Relaxed surfaces of MgIr2O4 (Fd-3m)

Miller indices refer to the conventional cell with roughly a = 8.6 Å. A slab's termination, or an adsorbate's site, needn't be the most stable one. Unless it was free, the lattice is the bulk crystal's, which may come from another functional.

A (311) slab (32 Ir, 16 Mg and 64 O atoms), relaxed in r2SCAN with the first 46 atoms held:
112
Lattice="10.6105 0 0 -3.5368 11.7303 0 0 0 24.1976" pbc="T T F"
Mg 8.842 4.266 10.181
Mg 7.074 10.131 10.181
Ir 2.653 0.8 10.507
Ir 7.958 0.8 10.507
Ir 1.768 3.732 10.507
Ir 0.884 6.665 10.507
Ir 6.189 6.665 10.507
Ir 0 9.598 10.507
Mg 5.305 3.199 10.834
Mg 3.537 9.064 10.834
O 2.579 5.576 11.023
O 0.81 11.441 11.023
O 8.842 2.532 11.242
O 3.389 2.621 11.188
O 7.884 5.71 11.242
O 7.074 8.397 11.242
O 1.62 8.486 11.188
O 6.115 11.575 11.242
Ir 0 1.6 11.813
Ir -1.768 7.465 11.813
O 7.222 0.578 12.439
O 1.768 0.667 12.384
O 0.958 3.354 12.384
O 5.453 6.443 12.439
O 0 6.532 12.384
O -0.81 9.219 12.384
O 6.264 3.488 12.603
O 4.495 9.353 12.603
Mg 5.305 0 12.793
Mg 3.537 5.865 12.793
Ir 2.653 2.399 13.119
Ir 7.958 2.399 13.119
Ir 7.074 5.332 13.119
Ir 0.884 8.265 13.119
Ir 6.189 8.265 13.119
Ir 5.305 11.197 13.119
Mg 0 4.799 13.446
Mg -1.768 10.664 13.446
O 9.652 1.311 13.636
O 7.884 7.176 13.636
O 8.694 4.221 13.8
O 6.925 10.086 13.8
O 4.347 1.445 13.855
O 3.537 4.131 13.855
O 2.579 7.31 13.855
O 1.768 9.997 13.855
O 1.299 2.712 7.213
O -0.536 8.551 7.189
O 3.376 9.066 7.228
O 6.385 0.21 7.455
O 5.363 3.247 7.474
O 4.528 6.377 7.47
Mg 1.463 8.517 7.63
O -2.549 11.317 7.594
Mg 3.37 2.709 7.703
O -0.823 5.437 7.653
Ir 6.99 2.146 7.942
Ir 6.097 5.066 7.942
Ir 5.089 8.235 7.853
Ir 4.355 10.691 7.89
Ir 0.541 4.296 8.001
Ir -1.232 10.158 7.991
Mg 0.172 1.335 8.157
Mg -1.67 7.215 8.169
O 8.683 0.86 8.534
O 6.821 7.016 8.536
O 7.531 3.906 8.734
O 2.547 4.255 8.689
O 0.769 10.067 8.691
O 3.64 1.107 8.79
O 1.842 7.006 8.793
O 5.887 9.781 8.75
Ir 5.281 0.024 9.173
Ir 3.492 5.971 9.184
O 5.264 5.009 9.749
O 6.307 1.694 9.755
O 3.517 10.83 9.8
O 0.17 4.873 9.949
O 4.506 7.579 9.892
O -1.603 10.744 9.942
O 0.969 1.869 10.036
O -0.799 7.734 10.035
Ir 5.276 3.19 14.483
Ir 3.509 9.055 14.478
O 1.446 5.229 14.812
O -0.325 11.105 14.81
O 7.08 2.297 15.001
O 6.286 4.931 15.002
O 5.309 8.161 15.001
O 4.516 10.796 15.001
O 1.954 2.189 15.053
O 0.188 8.054 15.053
Mg 0.074 1.62 15.533
Mg -1.695 7.484 15.531
Mg 6.934 0.492 15.749
Ir 8.075 4.034 15.749
Ir 6.307 9.898 15.747
Ir 3.576 1.073 15.787
Ir 2.691 4.014 15.786
Mg 5.165 6.354 15.75
Ir 1.815 6.936 15.78
Ir 0.925 9.885 15.778
Ir 0.233 4.872 16.21
Ir -1.532 10.726 16.208
O 4.254 2.881 16.324
O 3.435 5.833 16.303
O 2.478 8.746 16.325
O 1.668 11.699 16.3
O -0.856 3.184 16.428
O -1.608 5.67 16.43
O -2.627 9.044 16.429
O -3.372 11.532 16.426

A (311) slab (32 Ir, 16 Mg and 64 O atoms), relaxed in r2SCAN with the first 46 atoms held:
112
Lattice="10.6105 0 0 -3.5368 11.7303 0 0 0 24.1976" pbc="T T F"
Mg 8.842 4.266 10.181
Mg 7.074 10.131 10.181
Ir 2.653 0.8 10.507
Ir 7.958 0.8 10.507
Ir 1.768 3.732 10.507
Ir 0.884 6.665 10.507
Ir 6.189 6.665 10.507
Ir 0 9.598 10.507
Mg 5.305 3.199 10.834
Mg 3.537 9.064 10.834
O 2.579 5.576 11.023
O 0.81 11.441 11.023
O 8.842 2.532 11.242
O 3.389 2.621 11.188
O 7.884 5.71 11.242
O 7.074 8.397 11.242
O 1.62 8.486 11.188
O 6.115 11.575 11.242
Ir 0 1.6 11.813
Ir -1.768 7.465 11.813
O 7.222 0.578 12.439
O 1.768 0.667 12.384
O 0.958 3.354 12.384
O 5.453 6.443 12.439
O 0 6.532 12.384
O -0.81 9.219 12.384
O 6.264 3.488 12.603
O 4.495 9.353 12.603
Mg 5.305 0 12.793
Mg 3.537 5.865 12.793
Ir 2.653 2.399 13.119
Ir 7.958 2.399 13.119
Ir 7.074 5.332 13.119
Ir 0.884 8.265 13.119
Ir 6.189 8.265 13.119
Ir 5.305 11.197 13.119
Mg 0 4.799 13.446
Mg -1.768 10.664 13.446
O 9.652 1.311 13.636
O 7.884 7.176 13.636
O 8.694 4.221 13.8
O 6.925 10.086 13.8
O 4.347 1.445 13.855
O 3.537 4.131 13.855
O 2.579 7.31 13.855
O 1.768 9.997 13.855
O 1.293 2.708 7.213
O -0.532 8.552 7.192
O 3.374 9.079 7.207
O 6.382 0.208 7.448
O 5.359 3.246 7.486
O 4.534 6.396 7.471
Mg 1.473 8.526 7.625
O -2.555 11.307 7.6
Mg 3.366 2.71 7.702
O -0.825 5.435 7.657
Ir 5.097 8.248 7.799
Ir 6.987 2.141 7.946
Ir 4.362 10.688 7.891
Ir 0.538 4.293 8.003
Ir 6.086 5.072 7.951
Ir -1.229 10.157 7.993
Mg 0.171 1.331 8.158
Mg -1.68 7.218 8.167
O 8.689 0.859 8.535
O 6.812 7.02 8.535
O 7.525 3.908 8.72
O 2.541 4.258 8.679
O 5.9 9.747 8.729
O 0.771 10.07 8.692
O 3.637 1.106 8.79
O 1.844 7.013 8.799
Ir 5.28 0.028 9.17
Ir 3.491 5.985 9.191
O 6.308 1.698 9.759
O 5.258 5.011 9.759
O 3.529 10.83 9.775
O -1.603 10.745 9.943
O 0.969 1.868 10.036
O 0.169 4.872 9.952
O 4.454 7.525 10.047
O -0.799 7.735 10.035
Ir 5.278 3.19 14.484
Ir 3.511 9.056 14.479
O 1.446 5.23 14.807
O -0.326 11.1 14.81
O 7.081 2.297 15.002
O 6.288 4.929 15.004
O 5.311 8.163 15.003
O 4.518 10.796 15.001
O 1.958 2.19 15.053
O 0.191 8.055 15.053
Mg 0.077 1.621 15.533
Mg -1.692 7.486 15.531
Mg 5.171 6.356 15.748
Mg 6.938 0.492 15.751
Ir 3.583 1.071 15.784
Ir 2.696 4.019 15.782
Ir 8.078 4.034 15.753
Ir 1.821 6.935 15.777
Ir 0.928 9.887 15.781
Ir 6.308 9.899 15.752
Ir 0.238 4.873 16.212
Ir -1.53 10.732 16.214
O 4.247 2.879 16.334
O 3.44 5.835 16.3
O 2.475 8.743 16.335
O 1.669 11.701 16.302
O -0.851 3.185 16.43
O -1.603 5.671 16.431
O -2.623 9.047 16.429
O -3.371 11.535 16.429

A (111) slab (24 Ir, 12 Mg and 48 O atoms), relaxed in r2SCAN:
84
Lattice="6.126 0 0 0 10.6105 0 0 0 29.3255" pbc="T T F"
O 4.752 2.94 6.722
Ir 5.185 4.154 8.005
Ir 4.263 1.704 8.074
Ir 2.218 7.597 8.082
O 5.915 0.596 8.411
O 2.386 2.496 8.42
O 4.116 7.783 8.384
O 2.843 5.804 8.473
O 0.733 8.489 8.511
O 3.225 0.192 8.677
O 0.037 5.578 8.687
Mg 1.645 4.287 9.013
Mg 4.882 9.559 8.958
Ir 1.55 1.001 9.497
Ir 4.474 6.202 9.584
Mg 4.628 2.729 10.392
Mg 1.401 8.035 10.458
O 0.168 1.729 10.936
O 1.444 9.988 10.908
O 2.906 1.664 10.959
O 4.564 4.635 11.009
O 3.139 7.009 10.989
O 5.89 6.967 10.954
O 1.524 4.424 11.102
O 4.59 9.709 11.066
Ir 6.087 0.038 12.124
Ir 1.537 2.656 12.149
Ir 3.027 10.606 12.113
Ir 3.036 5.326 12.181
Ir 6.103 5.317 12.167
Ir 4.554 7.968 12.156
O 1.515 0.88 13.231
O 4.574 6.203 13.269
O 5.974 8.942 13.335
O 4.541 0.724 13.352
O 0.124 3.612 13.358
O 2.932 3.619 13.37
O 1.502 6.059 13.387
O 3.156 8.931 13.365
Mg 4.582 2.645 14.039
Mg 1.503 7.976 14.072
Ir 1.52 4.421 14.663
Ir 4.564 9.726 14.663
Mg 1.503 0.866 15.253
Mg 4.582 6.197 15.286
O 1.502 2.783 15.939
O 0.124 5.23 15.967
O 2.932 5.223 15.956
O 4.541 8.118 15.974
O 3.156 10.521 15.961
O 5.974 10.51 15.99
O 4.574 2.639 16.057
O 1.515 7.962 16.094
Ir 3.036 3.517 17.145
Ir 4.554 0.874 17.17
Ir 6.103 3.525 17.159
Ir 1.537 6.186 17.176
Ir 3.027 8.847 17.212
Ir 6.087 8.804 17.202
O 1.524 4.418 18.223
O 3.139 1.833 18.336
O 4.564 4.207 18.317
O 4.59 9.744 18.259
O 5.89 1.875 18.371
O 0.168 7.113 18.389
O 2.906 7.178 18.366
O 1.444 9.465 18.418
Mg 1.401 0.807 18.867
Mg 4.628 6.113 18.933
Ir 4.474 2.64 19.741
Ir 1.55 7.841 19.829
Mg 1.645 4.555 20.313
Mg 4.882 9.893 20.367
O 0.037 3.264 20.638
O 3.225 8.65 20.648
O 0.733 0.353 20.815
O 4.116 1.059 20.942
O 2.843 3.038 20.853
O 2.386 6.346 20.905
O 5.915 8.246 20.914
Ir 2.218 1.245 21.243
Ir 5.185 4.688 21.321
Ir 4.263 7.139 21.252
O 4.752 5.902 22.604

A (111) slab (48 Ir, 24 Mg and 96 O atoms), relaxed in r2SCAN:
168
Lattice="12.2519 0 0 6.126 10.6105 0 0 0 29.3255" pbc="T T F"
O 1.957 3.004 6.428
O 11.072 7.951 6.602
Ir 12.851 3.118 7.706
Ir 3.164 2.923 7.798
Ir 4.649 7.034 7.877
Ir 12.319 8.254 7.887
Ir 7.757 1.891 7.992
Ir 9.773 7.693 7.962
O 12.339 4.943 8.182
O 5.755 5.496 8.231
O 6.523 0.446 8.336
O 8.9 0.363 8.318
O 3.381 5.638 8.322
O 9.593 5.761 8.327
O 16.932 8.738 8.305
O 9.448 9.719 8.345
O 10.995 2.868 8.362
O 7.744 3.62 8.443
O 14.051 8.092 8.526
O 0.389 0.131 8.597
O 4.826 2.632 8.607
O 7.947 7.79 8.637
Mg 4.581 0.658 8.882
Mg 10.812 0.891 8.852
Mg 7.645 5.726 8.878
Mg 13.792 6.099 8.914
Ir 7.743 9.592 9.347
Ir 10.802 4.555 9.42
Ir 4.546 4.44 9.456
Ir 13.797 9.848 9.475
Mg 1.586 2.561 10.098
Mg 10.819 7.985 10.3
Mg 16.85 8.063 10.251
Mg 7.669 2.783 10.382
O 5.907 3.631 10.838
O 12.104 3.602 10.812
O 9.39 3.716 10.814
O 4.579 6.037 10.835
O 6.305 8.957 10.832
O 15.139 8.961 10.828
O 1.621 0.649 10.877
O 7.647 0.778 10.882
O 10.735 0.895 10.941
O 3.204 3.592 10.865
O 10.73 6.072 10.887
O 9.014 8.926 10.913
O 12.462 8.968 10.87
O 4.589 0.825 10.991
O 7.635 6.145 10.975
O 13.79 6.187 10.968
Ir 0.023 0.006 12
Ir 9.202 0.023 12.023
Ir 4.577 2.627 12.041
Ir 10.726 2.67 12.001
Ir 3.062 5.286 12.03
Ir 6.102 5.293 12.036
Ir 9.194 5.328 12.046
Ir 12.26 5.292 12.019
Ir 7.64 7.941 12.029
Ir 13.806 7.964 12.039
Ir 6.148 0.004 12.07
Ir 9.205 10.566 12.071
O 4.576 4.389 13.133
O 10.73 4.425 13.125
O 7.637 9.697 13.142
O 13.823 9.735 13.147
O 9.325 1.711 13.24
O 12.099 1.68 13.223
O 7.644 4.549 13.237
O 13.786 4.541 13.221
O 12.386 6.991 13.224
O 15.196 6.979 13.242
O 16.865 9.88 13.207
O 3.187 1.664 13.252
O 5.988 1.694 13.278
O 6.259 6.978 13.251
O 9.031 7.013 13.27
O 10.755 9.832 13.268
Mg 13.763 2.63 13.891
Mg 10.725 7.926 13.946
Mg 4.596 7.952 13.919
Mg 7.655 2.639 13.962
Ir 10.708 0.876 14.54
Ir 13.776 6.164 14.521
Ir 4.583 0.855 14.552
Ir 7.652 6.165 14.56
Mg 4.593 4.39 15.147
Mg 10.697 4.402 15.135
Mg 7.631 9.694 15.157
Mg 13.788 9.712 15.176
O 3.167 0.033 15.839
O 5.99 0.059 15.849
O 4.572 2.47 15.849
O 15.175 5.322 15.81
O 12.337 5.394 15.815
O 13.776 7.777 15.823
O 12.089 0.042 15.877
O 9.306 0.095 15.859
O 10.663 2.489 15.852
O 13.72 2.629 15.922
O 9.033 5.342 15.901
O 6.259 5.351 15.861
O 7.675 7.777 15.867
O 4.607 7.93 15.945
O 7.627 2.629 15.994
O 10.724 7.945 15.969
Ir 3.007 1.747 17.023
Ir 12.197 1.761 17.048
Ir 13.732 4.405 17
Ir 15.318 7.021 17.016
Ir 10.712 9.71 17.046
Ir 6.1 1.74 17.068
Ir 9.15 1.754 17.101
Ir 7.616 4.391 17.103
Ir 6.127 7.051 17.067
Ir 9.196 7.064 17.084
Ir 12.259 7.08 17.057
Ir 16.798 9.69 17.072
O 4.542 0.872 18.093
O 10.7 0.853 18.137
O 7.681 6.168 18.149
O 13.8 6.158 18.097
O 2.818 3.414 18.189
O 12.294 3.501 18.175
O 4.594 6.339 18.186
O 15.432 8.643 18.23
O 5.888 8.718 18.249
O 12.131 8.767 18.225
O 7.641 1.033 18.28
O 1.486 1.101 18.254
O 6.214 3.394 18.305
O 10.754 6.457 18.324
O 9.323 8.766 18.256
O 8.9 3.39 18.368
Mg 10.555 4.492 18.711
Mg 4.482 4.349 18.815
Mg 7.517 9.758 18.752
Mg 13.859 9.69 18.962
Ir 13.62 2.731 19.589
Ir 7.481 2.611 19.704
Ir 4.565 7.828 19.708
Ir 10.717 8.076 19.655
Mg 4.451 0.857 20.09
Mg 10.883 0.707 20.212
Mg 7.973 6.01 20.24
Mg 13.951 6.087 20.163
O 6.033 6.764 20.503
O 16.436 9.483 20.491
O 2.707 1.639 20.599
O 12.297 7.152 20.574
O 9.045 1.635 20.697
O 13.128 4.349 20.705
O 9.78 4.867 20.675
O 15.869 6.462 20.737
O 6.8 10.08 20.695
O 6.077 1.692 20.849
O 12.062 2.25 20.775
O 7.015 4.342 20.812
O 9.151 7.545 20.829
O 10.143 9.673 20.762
Ir 11.27 3.986 21.092
Ir 5.233 5.129 21.148
Ir 8.297 9.249 21.139
Ir 3.41 3.269 21.204
Ir 7.581 0.572 21.321
Ir 12.664 8.847 21.266
O 4.16 4.336 22.482
O 13.019 10.037 22.627

A (111) slab (48 Ir, 24 Mg and 96 O atoms), relaxed in r2SCAN:
168
Lattice="12.2519 0 0 6.126 10.6105 0 0 0 29.3255" pbc="T T F"
O 1.936 2.986 6.436
O 11.031 8.042 6.612
Ir 12.823 3.073 7.715
Ir 3.148 2.923 7.799
Ir 4.619 7.044 7.878
Ir 12.291 8.279 7.898
Ir 7.739 1.901 7.987
Ir 9.731 7.741 7.966
O 12.345 4.906 8.202
O 5.728 5.508 8.233
O 8.878 0.372 8.317
O 6.502 0.459 8.341
O 3.353 5.645 8.323
O 9.569 5.799 8.324
O 16.896 8.748 8.306
O 10.969 2.854 8.371
O 7.727 3.633 8.432
O 9.407 9.748 8.354
O 0.362 0.111 8.523
O 14.028 8.099 8.536
O 4.812 2.647 8.606
O 7.9 7.823 8.627
Mg 10.805 0.873 8.842
Mg 4.557 0.666 8.886
Mg 7.623 5.76 8.86
Mg 13.765 6.113 8.914
Ir 10.772 4.561 9.404
Ir 7.711 9.617 9.395
Ir 4.522 4.451 9.457
Ir 13.777 9.861 9.478
Mg 1.57 2.57 10.103
Mg 10.813 7.988 10.294
Mg 16.826 8.077 10.251
Mg 7.646 2.799 10.369
O 1.6 0.64 10.825
O 5.888 3.648 10.839
O 12.082 3.628 10.804
O 9.365 3.734 10.812
O 4.553 6.051 10.834
O 6.275 8.976 10.828
O 15.123 8.985 10.834
O 7.636 0.795 10.883
O 10.721 0.916 10.944
O 3.181 3.605 10.875
O 10.731 6.066 10.876
O 9.047 8.918 10.912
O 12.449 8.984 10.884
O 4.58 0.844 10.996
O 7.619 6.156 10.967
O 13.776 6.202 10.976
Ir 9.189 0.046 12.028
Ir 12.26 0.027 12.003
Ir 4.562 2.642 12.045
Ir 10.71 2.693 11.998
Ir 6.082 5.314 12.031
Ir 9.183 5.349 12.037
Ir 12.251 5.303 12.026
Ir 15.299 5.302 12.036
Ir 7.632 7.957 12.019
Ir 13.796 7.981 12.046
Ir 6.136 0.025 12.075
Ir 9.193 10.582 12.067
O 4.56 4.406 13.134
O 10.71 4.447 13.124
O 7.624 9.71 13.133
O 9.314 1.738 13.238
O 12.085 1.71 13.224
O 7.631 4.582 13.224
O 13.778 4.558 13.24
O 6.235 7.005 13.236
O 12.383 7.002 13.232
O 15.193 7 13.246
O 13.812 9.753 13.15
O 16.852 9.908 13.215
O 3.176 1.681 13.263
O 5.979 1.719 13.278
O 9.028 7.035 13.257
O 10.739 9.863 13.27
Mg 13.755 2.643 13.907
Mg 7.644 2.668 13.949
Mg 10.719 7.952 13.937
Mg 16.839 7.979 13.926
Ir 10.695 0.903 14.544
Ir 7.635 6.203 14.543
Ir 13.775 6.184 14.529
Ir 4.581 0.876 14.56
Mg 10.691 4.427 15.138
Mg 4.578 4.406 15.15
Mg 7.619 9.731 15.16
Mg 13.783 9.732 15.182
O 3.166 0.055 15.842
O 5.987 0.059 15.848
O 15.165 5.342 15.817
O 6.22 5.41 15.828
O 12.346 5.394 15.81
O 13.781 7.802 15.826
O 9.301 0.1 15.864
O 12.069 0.072 15.874
O 4.569 2.49 15.857
O 10.66 2.516 15.851
O 13.721 2.627 15.938
O 9.04 5.395 15.861
O 7.641 7.816 15.85
O 7.617 2.66 15.964
O 4.603 7.964 15.953
O 10.729 7.966 15.953
Ir 3.013 1.755 17.042
Ir 7.601 4.434 17.049
Ir 13.734 4.41 17.013
Ir 15.316 7.041 17.02
Ir 12.255 7.082 17.043
Ir 6.106 1.753 17.063
Ir 9.136 1.782 17.091
Ir 12.188 1.778 17.061
Ir 6.118 7.08 17.067
Ir 9.181 7.102 17.055
Ir 10.709 9.724 17.052
Ir 16.797 9.717 17.084
O 4.563 0.882 18.112
O 10.669 0.884 18.145
O 7.684 6.192 18.119
O 13.803 6.167 18.092
O 2.818 3.422 18.205
O 6.204 3.453 18.21
O 12.316 3.498 18.205
O 4.579 6.336 18.174
O 10.72 6.436 18.248
O 12.111 8.759 18.214
O 1.481 1.106 18.253
O 7.641 1.06 18.285
O 8.906 3.468 18.276
O 15.469 8.645 18.261
O 5.913 8.763 18.259
O 9.307 8.794 18.254
Mg 10.575 4.489 18.718
Mg 4.499 4.343 18.791
Mg 7.541 9.787 18.836
Mg 13.813 9.636 18.989
Ir 13.646 2.71 19.609
Ir 10.708 8.02 19.631
Ir 7.486 2.662 19.682
Ir 4.64 7.839 19.693
Mg 4.644 0.847 20.173
Mg 10.658 0.791 20.246
Mg 8.024 5.988 20.227
Mg 13.969 6.095 20.202
O 6.097 6.777 20.46
O 12.126 6.867 20.48
O 2.795 1.614 20.552
O 16.548 9.451 20.561
O 8.86 1.635 20.72
O 13.172 4.308 20.748
O 9.812 4.834 20.654
O 15.93 6.436 20.732
O 12.06 2.206 20.769
O 7.017 4.322 20.765
O 10.258 9.629 20.765
O 6.926 10.061 20.78
O 6.396 1.479 20.885
O 9.189 7.503 20.854
Ir 11.304 3.956 21.1
Ir 5.255 5.15 21.123
Ir 3.504 3.21 21.189
Ir 8.414 9.232 21.21
Ir 12.714 8.446 21.291
Ir 7.737 0.144 21.378
O 4.34 4.182 22.477
O 13.256 9.529 22.657
